Relaxed point defects in SrMgSi (Pnma)

Each is one defect in a periodic cell, named by the atoms that it adds and removes. Nearby atoms may have rearranged, and its site needn't be the most stable one. Unless it was free, the lattice is the bulk crystal's, which may come from another functional.

Sr in place of one Si atom (Mg16Si15Sr17, charge +3, atomic moments summing to 0.3 μB), relaxed in r2SCAN:
48
Lattice="-7.8187 0 8.4756 -7.8187 0 -8.4756 -7.8187 -9.1923 0" pbc="T T T"
Mg -12.826 -5.751 -7.919
Sr -15.475 -8.047 -7.026
Sr -11.583 -3.539 -5.718
Si -6.15 -1.177 -5.27
Si -13.95 -5.757 -5.192
Mg -8.936 -1.133 -4.842
Mg -14.654 -8.092 -3.979
Mg -6.702 -3.395 -3.761
Mg -14.508 -3.48 -3.735
Si -17.3 -8.041 -3.285
Si -9.502 -3.428 -3.345
Sr -11.698 -5.606 -2.74
Sr -3.923 -1.278 -2.733
Sr -11.817 -1.142 -2.706
Sr -7.865 -5.669 -1.587
Sr -15.939 -5.579 -1.629
Sr -8.082 -1.274 -1.578
Si -21.221 -8.051 -0.965
Si -13.443 -3.509 -1.025
Sr -13.507 -7.985 -0.918
Si -5.613 -3.4 -0.913
Mg -10.223 -8.047 -0.622
Mg -18.389 -8.057 -0.524
Mg -10.648 -3.424 -0.519
Mg -12.837 -1.175 0.525
Mg -12.792 -5.409 0.798
Mg -5.005 -1.446 0.804
Si -10.069 -5.764 0.859
Si -17.857 -5.749 0.933
Si -10.066 -1.169 0.947
Si -2.259 -1.131 0.872
Sr -15.567 -3.47 1.519
Sr -7.741 -3.446 1.544
Sr -15.796 -8.065 1.824
Sr -19.504 -8.051 2.723
Sr -11.601 -8.029 2.673
Sr -11.576 -3.342 2.765
Si -6.128 -1.145 3.333
Si -13.934 -5.724 3.351
Mg -8.938 -5.78 3.64
Mg -16.741 -5.687 3.717
Mg -8.932 -1.219 3.722
Mg -14.449 -8.035 4.84
Si -17.34 -8.048 5.133
Si -9.511 -3.456 5.131
Sr -11.832 -5.742 5.798
Sr -7.876 -1.197 6.894
Mg -10.655 -3.461 7.978

Sr in place of one Si atom (Mg16Si15Sr17, charge +1, atomic moments summing to 0.2 μB), loosely relaxed in r2SCAN:
48
Lattice="-7.8187 0 8.4756 -7.8187 0 -8.4756 -7.8187 -9.1923 0" pbc="T T T"
Mg -12.831 -5.734 -7.92
Sr -15.507 -8.039 -7.053
Sr -11.583 -3.536 -5.717
Si -6.14 -1.172 -5.267
Si -13.952 -5.732 -5.23
Mg -8.943 -1.137 -4.862
Mg -14.637 -8.068 -4.011
Mg -14.5 -3.466 -3.721
Mg -6.68 -3.401 -3.733
Si -9.516 -3.446 -3.357
Si -17.295 -8.042 -3.292
Sr -11.735 -5.661 -2.692
Sr -3.91 -1.237 -2.725
Sr -11.815 -1.147 -2.697
Sr -7.865 -5.677 -1.583
Sr -15.892 -5.581 -1.615
Sr -8.111 -1.315 -1.602
Sr -13.656 -8.105 -0.968
Si -21.211 -8.041 -0.954
Si -13.425 -3.456 -0.981
Si -5.611 -3.398 -0.912
Mg -10.336 -8.049 -0.62
Mg -18.371 -8.052 -0.52
Mg -10.663 -3.436 -0.507
Mg -12.831 -1.161 0.523
Mg -12.888 -5.536 0.76
Mg -5.042 -1.401 0.82
Si -10.059 -5.755 0.867
Si -17.861 -5.744 0.924
Si -10.042 -1.156 0.939
Si -2.247 -1.141 0.889
Sr -15.544 -3.486 1.529
Sr -7.733 -3.415 1.533
Sr -15.643 -8.038 1.76
Sr -19.466 -8.04 2.727
Sr -11.613 -8.02 2.659
Sr -11.588 -3.379 2.738
Si -13.915 -5.694 3.412
Si -6.121 -1.166 3.394
Mg -8.94 -5.766 3.63
Mg -16.727 -5.713 3.721
Mg -8.912 -1.179 3.708
Mg -14.458 -8.022 4.843
Si -17.308 -8.04 5.126
Si -9.504 -3.445 5.134
Sr -11.811 -5.735 5.817
Sr -7.868 -1.194 6.892
Mg -10.653 -3.45 7.981

Sr in place of one Si atom (Mg16Si15Sr17, charge -1, atomic moments summing to 0.3 μB), relaxed in r2SCAN:
48
Lattice="-7.8187 0 8.4756 -7.8187 0 -8.4756 -7.8187 -9.1923 0" pbc="T T T"
Mg -12.828 -5.748 -7.922
Sr -15.533 -8.043 -7.117
Sr -11.598 -3.499 -5.758
Si -13.928 -5.73 -5.259
Si -6.095 -1.207 -5.306
Mg -8.896 -1.148 -4.88
Mg -14.585 -8.091 -4.086
Mg -14.469 -3.444 -3.714
Mg -6.65 -3.445 -3.745
Si -9.508 -3.475 -3.382
Si -17.226 -8.044 -3.279
Sr -11.793 -5.744 -2.708
Sr -11.799 -1.156 -2.69
Sr -3.999 -1.135 -2.684
Sr -7.886 -5.701 -1.551
Sr -15.917 -5.478 -1.621
Sr -8.088 -1.416 -1.619
Sr -14.199 -8.025 -1.042
Si -13.406 -3.461 -0.969
Si -21.166 -8.055 -0.943
Si -5.604 -3.414 -0.89
Mg -18.288 -8.058 -0.524
Mg -10.647 -8.021 -0.48
Mg -10.653 -3.471 -0.491
Mg -12.824 -1.177 0.517
Mg -12.823 -5.657 0.681
Mg -5.03 -1.223 0.716
Si -17.84 -5.745 0.919
Si -10.004 -1.155 0.936
Si -2.179 -1.155 0.934
Si -9.985 -5.724 0.956
Sr -15.504 -3.518 1.521
Sr -7.689 -3.38 1.539
Sr -15.584 -8.053 1.784
Sr -19.447 -8.051 2.717
Sr -11.589 -8.027 2.711
Sr -11.572 -3.408 2.727
Si -13.89 -5.723 3.414
Si -6.102 -1.163 3.418
Mg -8.9 -5.762 3.616
Mg -16.725 -5.734 3.721
Mg -8.916 -1.151 3.729
Mg -14.454 -8.026 4.871
Si -9.511 -3.414 5.139
Si -17.292 -8.032 5.155
Sr -11.797 -5.742 5.829
Sr -7.88 -1.169 6.919
Mg -10.657 -3.408 7.982

Mg in place of one Si atom (Mg17Si15Sr16, charge -2), loosely relaxed in r2SCAN:
48
Lattice="-7.8187 0 8.4756 -7.8187 0 -8.4756 -7.8187 -9.1923 0" pbc="T T T"
Mg -12.844 -5.73 -7.937
Sr -15.525 -8.065 -6.945
Sr -11.604 -3.458 -5.773
Si -13.926 -5.723 -5.202
Si -6.112 -1.158 -5.206
Mg -8.94 -1.158 -4.824
Mg -14.538 -8.044 -3.743
Mg -14.51 -3.454 -3.706
Mg -6.704 -3.43 -3.69
Si -17.408 -8.051 -3.386
Si -9.525 -3.45 -3.32
Sr -11.815 -5.745 -2.701
Sr -4.011 -1.16 -2.677
Sr -11.832 -1.141 -2.695
Sr -15.77 -5.714 -1.586
Sr -7.882 -5.725 -1.557
Sr -7.979 -1.15 -1.559
Si -21.242 -8.036 -0.922
Mg -13.468 -8.033 -0.933
Si -5.603 -3.478 -0.926
Si -13.42 -3.411 -0.922
Mg -18.437 -8.042 -0.535
Mg -10.525 -8.043 -0.548
Mg -10.636 -3.455 -0.516
Mg -12.859 -1.144 0.536
Mg -12.861 -5.665 0.555
Mg -5.062 -1.219 0.577
Si -17.875 -5.747 0.924
Si -9.983 -5.726 0.937
Si -10.059 -1.151 0.927
Si -2.153 -1.179 0.925
Sr -15.505 -3.494 1.521
Sr -7.706 -3.425 1.531
Sr -15.57 -8.049 1.621
Sr -11.687 -8.032 2.574
Sr -19.466 -8.038 2.746
Sr -11.612 -3.416 2.702
Si -13.947 -5.709 3.374
Si -6.113 -1.181 3.37
Mg -8.942 -5.749 3.648
Mg -16.738 -5.739 3.71
Mg -8.92 -1.161 3.706
Mg -14.492 -8.033 4.794
Si -17.286 -8.052 5.143
Si -9.526 -3.454 5.145
Sr -11.826 -5.763 5.772
Sr -7.888 -1.164 6.908
Mg -10.63 -3.462 7.951

Mg in place of one Si atom (Mg17Si15Sr16, charge -1, atomic moments summing to 0.2 μB), loosely relaxed in r2SCAN:
48
Lattice="-7.8187 0 8.4756 -7.8187 0 -8.4756 -7.8187 -9.1923 0" pbc="T T T"
Mg -12.848 -5.739 -7.934
Sr -15.499 -8.062 -6.942
Sr -11.618 -3.465 -5.771
Si -13.934 -5.72 -5.205
Si -6.119 -1.165 -5.212
Mg -8.94 -1.154 -4.824
Mg -14.541 -8.041 -3.757
Mg -14.503 -3.448 -3.712
Mg -6.697 -3.436 -3.703
Si -17.394 -8.048 -3.37
Si -9.526 -3.446 -3.321
Sr -11.838 -5.71 -2.685
Sr -4.02 -1.197 -2.692
Sr -11.848 -1.133 -2.699
Sr -15.77 -5.696 -1.595
Sr -7.954 -1.17 -1.589
Sr -7.878 -5.713 -1.549
Si -21.246 -8.035 -0.916
Mg -13.467 -8.035 -0.949
Si -5.607 -3.476 -0.935
Si -13.425 -3.397 -0.916
Mg -10.469 -8.063 -0.527
Mg -18.438 -8.048 -0.528
Mg -10.634 -3.439 -0.525
Mg -12.856 -1.137 0.539
Mg -12.878 -5.648 0.574
Mg -5.045 -1.231 0.576
Si -17.857 -5.757 0.922
Si -9.996 -5.73 0.915
Si -2.164 -1.183 0.922
Si -10.035 -1.146 0.926
Sr -15.512 -3.487 1.531
Sr -7.703 -3.433 1.529
Sr -15.547 -8.049 1.617
Sr -11.665 -8.031 2.601
Sr -19.485 -8.037 2.731
Sr -11.622 -3.416 2.687
Si -13.946 -5.727 3.371
Si -6.125 -1.158 3.361
Mg -8.942 -5.76 3.648
Mg -16.746 -5.739 3.716
Mg -8.931 -1.163 3.709
Mg -14.496 -8.029 4.813
Si -9.521 -3.455 5.141
Si -17.335 -8.042 5.169
Sr -11.832 -5.777 5.788
Sr -7.875 -1.167 6.911
Mg -10.628 -3.467 7.948

One Si vacancy (Mg32Si31Sr32, charge +2), relaxed in r2SCAN:
95
Lattice="7.8187 -9.1923 8.4756 -7.8187 -9.1923 8.4756 7.8187 -9.1923 -8.4756" pbc="T T T"
Mg 6.697 -10.342 -4.817
Mg 8.928 -12.654 -3.709
Si 6.126 -12.648 -3.332
Si 6.148 -8.044 -3.293
Sr 3.8 -14.943 -2.68
Sr 11.628 -14.94 -2.69
Sr 3.784 -10.349 -2.66
Sr 3.786 -5.737 -2.66
Sr 7.697 -14.946 -1.557
Sr 7.648 -10.417 -1.623
Si 2.212 -17.236 -0.933
Si 10.033 -17.235 -0.914
Si 2.206 -12.652 -0.914
Si 10.027 -12.609 -0.913
Si 2.208 -8.043 -0.921
Si 2.206 -3.435 -0.918
Mg 12.827 -17.235 -0.556
Mg 5.021 -8.043 -0.553
Mg 5.022 -17.234 -0.542
Mg 5.012 -12.653 -0.549
Mg 2.806 -14.947 0.533
Mg 2.796 -10.338 0.543
Mg 2.797 -5.746 0.541
Mg 10.611 -14.938 0.563
Si 5.604 -14.94 0.918
Si 5.614 -10.337 0.893
Sr 0.085 -17.236 1.474
Sr 7.925 -17.236 1.551
Sr 0.11 -12.631 1.562
Sr 7.912 -12.636 1.56
Sr 0.149 -8.042 1.581
Sr 0.11 -3.455 1.562
Sr 4.007 -17.234 2.69
Sr 11.837 -17.236 2.689
Sr 4.024 -12.638 2.656
Sr 4.027 -8.041 2.667
Si 1.689 -19.529 3.326
Si 9.504 -19.526 3.333
Si 1.688 -14.939 3.325
Si 9.503 -14.942 3.334
Si 1.695 -10.338 3.314
Si 1.695 -5.742 3.315
Mg 6.696 -19.535 3.689
Mg -1.122 -14.937 3.657
Mg 6.695 -14.938 3.688
Mg -1.109 -10.328 3.698
Mg 6.701 -10.343 3.683
Mg -1.108 -5.757 3.701
Mg 1.009 -17.234 4.601
Mg 8.923 -21.829 4.772
Mg 8.928 -17.235 4.798
Mg 1.11 -12.621 4.765
Mg 8.923 -12.638 4.771
Mg 1.117 -8.041 4.793
Si 6.115 -21.839 5.144
Si -1.692 -12.632 5.142
Si 6.114 -12.633 5.143
Si 6.124 -8.043 5.136
Si 6.068 -17.237 5.198
Si -1.686 -8.043 5.156
Sr 3.838 -19.596 5.796
Sr 3.836 -14.874 5.793
Sr -4.018 -10.333 5.794
Sr 3.808 -10.336 5.783
Sr 7.708 -24.123 6.909
Sr 7.722 -19.551 6.907
Sr -0.17 -14.86 6.851
Sr 7.721 -14.917 6.904
Sr -0.121 -10.331 6.916
Sr 7.709 -10.345 6.907
Si 2.21 -12.668 7.555
Mg 5.022 -21.846 7.939
Mg 5.163 -17.235 7.949
Mg -2.806 -12.625 7.925
Mg 5.022 -12.624 7.936
Mg -5.013 -10.333 9.006
Mg 2.792 -10.34 9.034
Mg 2.825 -19.608 9.114
Mg 2.826 -14.86 9.11
Si 5.599 -24.128 9.392
Si 5.583 -19.525 9.37
Si -2.205 -14.94 9.367
Si 5.583 -14.944 9.366
Si -2.216 -10.335 9.392
Si 5.598 -10.341 9.391
Sr 0.074 -17.233 10.042
Sr 0.092 -12.643 10.034
Sr -3.794 -12.641 11.13
Sr 4.028 -21.871 11.19
Sr 4.034 -17.233 11.179
Sr 4.03 -12.598 11.191
Si 1.697 -19.525 11.778
Si 1.699 -14.938 11.78
Mg -1.117 -14.935 12.16
Mg 1.11 -17.232 13.256

Si in place of one Mg atom (Mg31Si33Sr32, charge +2), relaxed in r2SCAN:
96
Lattice="7.8187 -9.1923 8.4756 -7.8187 -9.1923 8.4756 7.8187 -9.1923 -8.4756" pbc="T T T"
Mg 6.626 -10.393 -4.814
Mg 8.901 -12.652 -3.611
Si 6.326 -8.048 -3.396
Si 6.106 -12.657 -3.313
Sr 3.789 -14.947 -2.692
Sr 11.609 -14.939 -2.674
Sr 3.806 -10.384 -2.627
Sr 3.806 -5.705 -2.627
Sr 7.729 -10.331 -1.596
Sr 7.696 -14.955 -1.529
Si 2.204 -17.24 -0.918
Si 10.026 -17.241 -0.893
Si 2.213 -12.668 -0.86
Si 10.022 -12.649 -0.909
Si 2.258 -8.048 -0.926
Si 2.213 -3.426 -0.859
Mg 5.015 -17.237 -0.526
Mg 12.831 -17.236 -0.547
Mg 5.028 -12.654 -0.524
Mg 5.022 -8.044 -0.494
Mg 2.833 -14.989 0.501
Mg 10.608 -14.939 0.559
Mg 2.801 -10.357 0.576
Mg 2.8 -5.737 0.576
Si 5.606 -10.342 0.916
Si 5.589 -14.949 0.954
Sr 0.056 -17.238 1.573
Sr 7.936 -17.239 1.601
Sr 0.082 -12.641 1.582
Sr 7.919 -12.634 1.569
Sr 0.116 -8.045 1.562
Sr 0.078 -3.454 1.58
Sr 4.008 -17.239 2.721
Sr 11.831 -17.239 2.675
Sr 4.028 -12.658 2.686
Sr 4.022 -8.047 2.703
Si 1.68 -10.377 3.324
Si 1.681 -5.709 3.323
Si 9.532 -19.541 3.355
Si 9.531 -14.932 3.356
Si 1.592 -19.356 3.514
Si 1.594 -15.116 3.513
Mg 6.708 -19.538 3.712
Mg -1.192 -14.893 3.662
Mg 6.709 -14.938 3.711
Mg -1.117 -10.337 3.708
Mg 6.699 -10.339 3.698
Mg -1.116 -5.753 3.706
Mg 8.914 -21.848 4.779
Si 1.053 -17.237 4.769
Mg 8.949 -17.238 4.814
Mg 8.914 -12.626 4.778
Mg 1.107 -8.045 4.808
Mg 1.082 -12.63 4.866
Si 6.113 -21.84 5.157
Si 6.127 -17.239 5.172
Si -1.714 -12.631 5.161
Si 6.112 -12.639 5.157
Si -1.689 -8.046 5.169
Si 6.115 -8.047 5.166
Sr 3.798 -19.522 5.823
Sr 3.798 -14.952 5.824
Sr -4.027 -10.335 5.782
Sr 3.791 -10.343 5.801
Sr 7.704 -24.135 6.922
Sr 7.71 -19.55 6.917
Sr -0.091 -14.951 6.881
Sr 7.709 -14.923 6.918
Sr -0.125 -10.327 6.947
Sr 7.703 -10.339 6.922
Si 2.184 -17.24 7.458
Si 2.203 -12.638 7.566
Mg 5.018 -21.832 7.927
Mg 5.051 -17.237 7.914
Mg 5.019 -12.642 7.928
Mg -2.79 -12.627 7.951
Mg 2.786 -19.556 9.015
Mg 2.786 -14.921 9.015
Mg -4.985 -10.296 8.978
Mg 2.79 -10.347 9.034
Si 5.602 -24.125 9.403
Si 5.59 -19.521 9.382
Si 5.589 -14.951 9.381
Si -2.214 -14.937 9.392
Si -2.229 -10.33 9.43
Si 5.603 -10.345 9.401
Sr 0.091 -17.238 10.039
Sr 0.1 -12.652 10.045
Sr 4.003 -21.82 11.15
Sr 4.039 -17.238 11.178
Sr 4.007 -12.657 11.151
Sr -3.787 -12.627 11.163
Si 1.689 -19.523 11.778
Si 1.69 -14.949 11.78
Mg -1.119 -14.945 12.174
Mg 1.096 -17.237 13.249

One Mg vacancy (Mg31Si32Sr32, charge -2), relaxed in r2SCAN:
95
Lattice="7.8187 -9.1923 8.4756 -7.8187 -9.1923 8.4756 7.8187 -9.1923 -8.4756" pbc="T T T"
Mg 6.686 -10.361 -4.825
Mg 8.945 -12.66 -3.736
Si 5.933 -8.045 -3.414
Si 6.13 -12.641 -3.329
Sr 3.802 -14.933 -2.651
Sr 11.628 -14.942 -2.664
Sr 3.791 -10.319 -2.717
Sr 3.79 -5.77 -2.717
Sr 7.825 -10.131 -1.771
Sr 7.706 -14.93 -1.579
Si 2.216 -12.619 -0.953
Si 2.215 -3.475 -0.952
Si 2.198 -17.239 -0.863
Si 10.034 -17.24 -0.909
Si 10.035 -12.618 -0.934
Si 2.178 -8.047 -0.92
Mg 5.05 -12.605 -0.585
Mg 5.035 -8.045 -0.604
Mg 5.004 -17.237 -0.526
Mg 12.877 -17.237 -0.535
Mg 10.605 -14.92 0.537
Mg 2.809 -10.33 0.513
Mg 2.809 -5.761 0.514
Mg 2.772 -14.892 0.571
Si 5.604 -14.924 0.891
Si 5.637 -10.324 0.87
Sr 7.898 -17.239 1.548
Sr 0.126 -12.623 1.538
Sr 7.921 -12.606 1.515
Sr 0.126 -3.47 1.54
Sr 0.113 -8.047 1.573
Sr 0.19 -17.239 1.806
Sr 11.807 -17.237 2.629
Sr 4.036 -8.046 2.649
Sr 3.927 -17.237 2.699
Sr 4.02 -12.616 2.658
Si 1.709 -19.648 3.257
Si 9.483 -19.541 3.294
Si 9.484 -14.929 3.293
Si 1.709 -14.822 3.254
Si 1.716 -10.31 3.325
Si 1.717 -5.778 3.325
Mg 6.682 -19.55 3.664
Mg -1.131 -14.923 3.652
Mg 6.683 -14.926 3.664
Mg -1.113 -10.347 3.685
Mg 6.713 -10.349 3.697
Mg -1.112 -5.746 3.686
Mg 1.125 -12.622 4.738
Mg 8.918 -21.828 4.782
Mg 8.921 -17.236 4.755
Mg 8.918 -12.645 4.781
Mg 1.123 -8.045 4.779
Si 6.103 -17.239 5.128
Si -1.689 -12.646 5.147
Si -1.703 -8.048 5.148
Si 6.11 -21.831 5.154
Si 6.11 -12.649 5.155
Si 6.126 -8.048 5.15
Sr 3.745 -19.472 5.774
Sr 3.744 -15.003 5.773
Sr -4.018 -10.349 5.825
Sr 3.808 -10.341 5.811
Sr 0.004 -15.147 6.709
Sr 7.713 -24.142 6.943
Sr 7.697 -19.524 6.896
Sr 7.698 -14.948 6.897
Sr -0.113 -10.351 6.898
Sr 7.713 -10.331 6.944
Si 2.216 -12.669 7.543
Si 2.3 -17.239 7.782
Mg 5.018 -21.813 7.91
Mg -2.77 -12.676 7.893
Mg 5.018 -12.662 7.911
Mg 5.034 -17.237 7.964
Mg -5.047 -10.392 9.048
Mg 2.786 -10.363 9.014
Mg 2.808 -19.539 9.062
Mg 2.809 -14.938 9.063
Si -2.182 -14.956 9.347
Si 5.59 -24.117 9.37
Si 5.631 -19.545 9.403
Si 5.631 -14.927 9.404
Si -2.216 -10.355 9.369
Si 5.591 -10.355 9.372
Sr 0.124 -17.239 10.043
Sr 0.102 -12.678 9.993
Sr 3.994 -17.238 11.128
Sr -3.798 -12.667 11.135
Sr 4.023 -21.837 11.153
Sr 4.023 -12.639 11.153
Si 1.698 -19.545 11.831
Si 1.698 -14.927 11.83
Mg -1.106 -14.936 12.173
Mg 1.115 -17.237 13.28

One Sr vacancy (Mg32Si32Sr31, charge -2), relaxed in r2SCAN:
95
Lattice="7.8187 -9.1923 8.4756 -7.8187 -9.1923 8.4756 7.8187 -9.1923 -8.4756" pbc="T T T"
Mg 6.768 -10.187 -5.006
Mg 8.94 -12.635 -3.706
Si 6.134 -12.624 -3.372
Si 6.084 -8.043 -3.354
Sr 3.798 -14.938 -2.671
Sr 3.825 -10.349 -2.721
Sr 3.825 -5.733 -2.72
Sr 11.636 -14.951 -2.635
Sr 7.71 -10.303 -1.669
Sr 7.708 -14.921 -1.581
Si 2.303 -17.233 -0.997
Si 10.015 -17.234 -0.898
Si 2.2 -12.643 -0.908
Si 10.005 -12.625 -0.93
Si 2.207 -8.042 -0.942
Si 2.2 -3.44 -0.908
Mg 5.032 -17.233 -0.579
Mg 5.026 -12.635 -0.567
Mg 5.027 -8.041 -0.583
Mg 12.879 -17.232 -0.481
Mg 2.806 -10.333 0.524
Mg 2.806 -5.749 0.525
Mg 2.744 -14.979 0.565
Mg 10.579 -14.911 0.559
Si 5.605 -14.931 0.896
Si 5.618 -10.331 0.883
Sr 7.906 -17.234 1.565
Sr 0.095 -12.615 1.567
Sr 7.916 -12.615 1.556
Sr 0.108 -8.042 1.56
Sr 0.095 -3.469 1.567
Sr 3.988 -17.233 2.641
Sr 11.844 -17.233 2.63
Sr 4.02 -12.639 2.659
Sr 4.042 -8.041 2.674
Si 1.741 -19.588 3.316
Si 9.491 -19.541 3.333
Si 1.74 -14.874 3.317
Si 9.492 -14.919 3.332
Si 1.718 -10.328 3.316
Si 1.718 -5.749 3.316
Mg -1.051 -15.089 3.47
Mg 6.694 -19.544 3.683
Mg 6.694 -14.924 3.683
Mg -1.112 -10.335 3.689
Mg 6.736 -10.335 3.743
Mg -1.112 -5.749 3.689
Mg 1.019 -17.232 4.477
Mg 8.911 -21.868 4.811
Mg 8.93 -17.231 4.772
Mg 1.122 -12.636 4.77
Mg 8.911 -12.595 4.812
Mg 1.122 -8.039 4.775
Si 6.107 -17.235 5.135
Si -1.685 -12.655 5.105
Si -1.671 -8.043 5.13
Si 6.116 -21.846 5.165
Si 6.117 -12.625 5.165
Si 6.135 -8.043 5.178
Sr 3.771 -19.516 5.785
Sr 3.771 -14.95 5.786
Sr -4.021 -10.335 5.805
Sr 3.817 -10.323 5.841
Sr -0.108 -14.968 6.806
Sr 7.708 -19.53 6.893
Sr 7.709 -14.933 6.894
Sr -0.11 -10.349 6.895
Sr 7.712 -24.237 7.075
Sr 7.712 -10.226 7.078
Si 2.187 -12.65 7.546
Si 2.208 -17.235 7.568
Mg 5.001 -21.814 7.921
Mg 5.013 -17.233 7.924
Mg 5.001 -12.651 7.921
Mg -2.792 -12.638 7.909
Mg 2.782 -19.526 9.013
Mg 2.781 -14.941 9.013
Mg 2.76 -10.362 9.035
Mg -5.074 -10.295 9.041
Si 5.504 -24.077 9.366
Si 5.61 -19.521 9.378
Si -2.2 -14.941 9.358
Si 5.611 -14.943 9.378
Si 5.503 -10.386 9.366
Si -2.213 -10.341 9.372
Sr 0.109 -17.235 10.03
Sr 0.097 -12.661 10.032
Sr 4.024 -21.834 11.147
Sr 4.022 -17.233 11.144
Sr -3.799 -12.634 11.135
Sr 4.024 -12.632 11.147
Si 1.705 -19.526 11.785
Si 1.705 -14.935 11.784
Mg -1.083 -14.941 12.217
Mg 1.143 -17.232 13.275
